Relaxed structures: P-6m2 MoC(10-10) on P-3m1 La2O3(01-11)

10 cells of MoC(10-10) on 3 of La2O3(01-11), with [1-21-3] along [2-1-10]; the film is strained by +4.7% and −4.5% in the plane and −0.1% along its normal. The learned potential PET-MAD placed the film on the substrate, for up to three pairs of terminations. DFT then relaxed up to 6 Å on each side of the interface, with the rest of the substrate held and the rest of the film rigid, and the same atoms of each slab alone.

The interface (50 C, 42 La, 50 Mo and 63 O atoms), relaxed in r2SCAN+rVV10:
205
Lattice="3.9241 0 0 -1.9621 20.8888 0 0 0 46.08" pbc="T T F"
O 1.96 5.966 7.041
O -0.002 12.929 7.041
O 1.96 19.892 7.041
La -0.005 4.836 7.626
La 1.957 11.799 7.626
La -0.005 18.762 7.626
O 1.967 2.831 8.051
O 0.005 9.794 8.051
O 1.967 16.757 8.051
La -0.002 1.047 8.185
La 1.96 8.01 8.185
La -0.002 14.973 8.185
O 0 6.905 8.831
O 1.962 13.868 8.831
O 0 20.831 8.831
O 0.001 4.345 9.899
O 1.963 11.308 9.899
O 0.001 18.271 9.899
La 1.962 3.182 10.522
La 0 10.145 10.522
La 1.961 17.107 10.522
O -0.001 1.306 10.731
O 1.961 8.269 10.731
O -0.001 15.232 10.731
La 0 6.434 11.113
La 1.963 13.397 11.113
La 0.001 20.36 11.113
O 1.964 5.313 11.755
O 0.002 12.276 11.755
O 1.964 19.239 11.755
O 1.962 2.653 12.849
O 0 9.616 12.849
O 1.962 16.579 12.849
La 0 1.525 13.516
La 1.962 8.488 13.516
La 0 15.451 13.516
O 0 6.635 13.778
O 1.962 13.598 13.778
O 0 20.56 13.778
La 1.962 4.781 14.039
La 0 11.744 14.039
La 1.962 18.706 14.039
O 0 3.653 14.706
O 1.962 10.616 14.706
O 0 17.579 14.706
O 0 0.994 15.815
O 1.962 7.957 15.815
O 0 14.92 15.815
La 0 6.83 16.483
La 1.962 13.793 16.483
La 0 20.756 16.483
O 1.962 4.976 16.744
O 0 11.939 16.744
O 1.962 18.902 16.744
La 0 3.122 17.005
La 1.962 10.085 17.005
La 0 17.048 17.005
O 1.962 1.995 17.672
O 0 8.958 17.672
O 1.962 15.921 17.672
O 0 6.298 18.781
O 1.962 13.261 18.781
O 0 20.224 18.781
La 1.962 5.171 19.449
La 0 12.134 19.449
La 1.962 19.097 19.449
O 0 3.317 19.71
O 1.962 10.28 19.71
O 0 17.243 19.71
La 1.962 1.463 19.971
La 0 8.426 19.971
La 1.962 15.389 19.971
O 0 0.336 20.638
O 1.962 7.299 20.638
O 0 14.262 20.638
O 0.051 11.54 21.739
O 1.92 18.532 21.749
O 1.958 4.564 21.751
La -0.006 3.466 22.515
La 2.014 10.533 22.45
O 1.919 15.56 22.505
La -0.043 17.373 22.459
La 1.965 6.732 22.907
O 0.084 8.617 22.925
O 1.946 1.723 22.982
La 0.058 13.854 22.958
La 1.898 20.597 22.988
O 2.037 12.599 23.55
O -0.001 5.614 23.557
O -0.067 19.487 23.652
O -0.113 16.266 24.585
O -0.041 3.208 24.945
O 2.096 10.006 24.865
O 3.887 0.308 25.358
O 1.933 6.941 25.366
La 0.141 8.796 25.368
La 1.94 1.845 25.479
O 0.161 13.507 25.518
La 1.831 15.821 25.626
O 1.797 18.059 25.681
La -0.059 5.334 25.847
La 2.135 12.223 25.845
La -0.184 19.176 25.966
O 1.885 4.213 27.006
O 0.284 10.681 27.021
C 1.761 4.207 28.367
C 0.352 10.546 28.365
C 1.373 0.065 28.47
C 3.517 2.183 28.522
C -0.015 6.285 28.503
C 2.135 8.467 28.508
C 0.797 14.703 28.516
C -0.975 16.787 28.474
C 1.163 18.872 28.547
C 2.519 12.57 28.564
Mo 3.313 0.043 29.168
Mo 1.545 2.107 29.191
Mo -0.208 4.217 29.21
Mo 1.951 6.338 29.19
Mo 0.161 8.401 29.176
Mo 2.327 10.519 29.205
Mo 0.565 12.633 29.217
Mo -1.2 14.709 29.175
Mo 0.957 16.791 29.183
Mo -0.818 18.856 29.224
C 2.446 1.101 30.878
C 0.683 3.199 30.874
C 2.823 5.282 30.866
C 1.064 7.37 30.863
C -0.692 9.474 30.862
C 1.448 11.549 30.881
C -0.309 13.651 30.885
C 1.863 15.743 30.879
C 0.092 17.819 30.896
C -1.68 19.913 30.89
Mo 0.483 1.113 31.699
Mo 2.64 3.2 31.699
Mo 0.868 5.286 31.695
Mo 3.026 7.376 31.692
Mo 1.264 9.468 31.693
Mo -0.508 11.555 31.701
Mo 1.655 13.651 31.699
Mo -0.103 15.743 31.695
Mo 2.053 17.828 31.703
Mo 0.287 19.918 31.7
C 1.364 0.068 33.375
C 3.522 2.157 33.375
C 1.756 4.245 33.375
C -0.01 6.334 33.375
C 2.149 8.423 33.375
C 0.383 10.512 33.375
C 2.541 12.601 33.375
C 0.775 14.69 33.375
C -0.991 16.779 33.375
C 1.168 18.868 33.375
Mo 3.322 0.069 34.212
Mo 1.556 2.158 34.212
Mo -0.209 4.247 34.212
Mo 1.949 6.336 34.212
Mo 0.183 8.425 34.212
Mo 2.341 10.514 34.212
Mo 0.575 12.603 34.212
Mo -1.19 14.692 34.212
Mo 0.968 16.78 34.212
Mo -0.798 18.869 34.212
C 2.44 1.112 35.886
C 0.674 3.201 35.886
C 2.833 5.29 35.886
C 1.067 7.379 35.886
C -0.699 9.468 35.886
C 1.459 11.557 35.886
C -0.307 13.646 35.886
C 1.852 15.734 35.886
C 0.086 17.823 35.886
C -1.68 19.912 35.886
Mo 0.478 1.115 36.733
Mo 2.636 3.204 36.733
Mo 0.87 5.292 36.733
Mo 3.028 7.381 36.733
Mo 1.262 9.47 36.733
Mo -0.503 11.559 36.733
Mo 1.655 13.648 36.733
Mo -0.111 15.737 36.733
Mo 2.047 17.826 36.733
Mo 0.281 19.915 36.733
C 1.359 0.066 38.445
C 3.517 2.155 38.445
C 1.751 4.244 38.445
C -0.015 6.333 38.445
C 2.144 8.422 38.445
C 0.378 10.511 38.445
C 2.536 12.599 38.445
C 0.77 14.688 38.445
C -0.995 16.777 38.445
C 1.163 18.866 38.445
Mo 3.322 0.069 39.149
Mo 1.556 2.157 39.149
Mo -0.21 4.246 39.149
Mo 1.948 6.335 39.149
Mo 0.182 8.424 39.149
Mo 2.341 10.513 39.149
Mo 0.575 12.602 39.149
Mo -1.191 14.691 39.149
Mo 0.967 16.779 39.149
Mo -0.799 18.868 39.149

The strained slab of P-6m2 MoC(10-10) alone (50 C and 50 Mo atoms), relaxed in r2SCAN+rVV10:
100
Lattice="3.9241 0 0 -1.9621 20.8888 0 0 0 24" pbc="T T F"
C 1.466 0.276 6.674
C 3.624 2.365 6.674
C 1.858 4.454 6.674
C 0.092 6.542 6.674
C 2.251 8.631 6.674
C 0.485 10.72 6.674
C 2.643 12.809 6.674
C 0.877 14.898 6.674
C -0.889 16.987 6.674
C 1.27 19.076 6.674
Mo 3.428 0.276 7.281
Mo 1.662 2.365 7.281
Mo -0.104 4.454 7.281
Mo 2.054 6.543 7.281
Mo 0.289 8.631 7.281
Mo 2.447 10.72 7.281
Mo 0.681 12.809 7.281
Mo -1.085 14.898 7.281
Mo 1.073 16.987 7.281
Mo -0.693 19.076 7.281
C 2.546 1.32 8.983
C 0.78 3.409 8.983
C 2.938 5.498 8.983
C 1.173 7.587 8.983
C -0.593 9.676 8.983
C 1.565 11.765 8.983
C -0.201 13.854 8.983
C 1.957 15.942 8.983
C 0.192 18.031 8.983
C -1.574 20.12 8.983
Mo 0.584 1.321 9.798
Mo 2.742 3.409 9.798
Mo 0.976 5.498 9.798
Mo 3.134 7.587 9.798
Mo 1.369 9.676 9.798
Mo -0.397 11.765 9.798
Mo 1.761 13.854 9.798
Mo -0.005 15.943 9.798
Mo 2.153 18.032 9.798
Mo 0.388 20.12 9.798
C 1.468 0.276 11.475
C 3.627 2.365 11.475
C 1.861 4.454 11.475
C 0.095 6.543 11.475
C 2.253 8.632 11.475
C 0.487 10.72 11.475
C 2.645 12.809 11.475
C 0.88 14.898 11.475
C -0.886 16.987 11.475
C 1.272 19.076 11.475
Mo 3.427 0.278 12.312
Mo 1.661 2.366 12.312
Mo -0.105 4.455 12.312
Mo 2.053 6.544 12.312
Mo 0.288 8.633 12.312
Mo 2.446 10.722 12.312
Mo 0.68 12.811 12.312
Mo -1.086 14.9 12.312
Mo 1.072 16.989 12.312
Mo -0.693 19.078 12.312
C 2.545 1.32 13.986
C 0.779 3.409 13.986
C 2.937 5.498 13.986
C 1.171 7.587 13.986
C -0.595 9.676 13.986
C 1.564 11.765 13.986
C -0.202 13.854 13.986
C 1.956 15.943 13.986
C 0.19 18.032 13.986
C -1.575 20.12 13.986
Mo 0.582 1.323 14.833
Mo 2.74 3.412 14.833
Mo 0.974 5.501 14.833
Mo 3.133 7.59 14.833
Mo 1.367 9.678 14.833
Mo -0.399 11.767 14.833
Mo 1.759 13.856 14.833
Mo -0.007 15.945 14.833
Mo 2.152 18.034 14.833
Mo 0.386 20.123 14.833
C 1.463 0.274 16.545
C 3.622 2.363 16.545
C 1.856 4.452 16.545
C 0.09 6.541 16.545
C 2.248 8.63 16.545
C 0.482 10.719 16.545
C 2.641 12.808 16.545
C 0.875 14.897 16.545
C -0.891 16.985 16.545
C 1.267 19.074 16.545
Mo 3.426 0.277 17.249
Mo 1.66 2.365 17.249
Mo -0.106 4.454 17.249
Mo 2.053 6.543 17.249
Mo 0.287 8.632 17.249
Mo 2.445 10.721 17.249
Mo 0.679 12.81 17.249
Mo -1.087 14.899 17.249
Mo 1.072 16.988 17.249
Mo -0.694 19.077 17.249
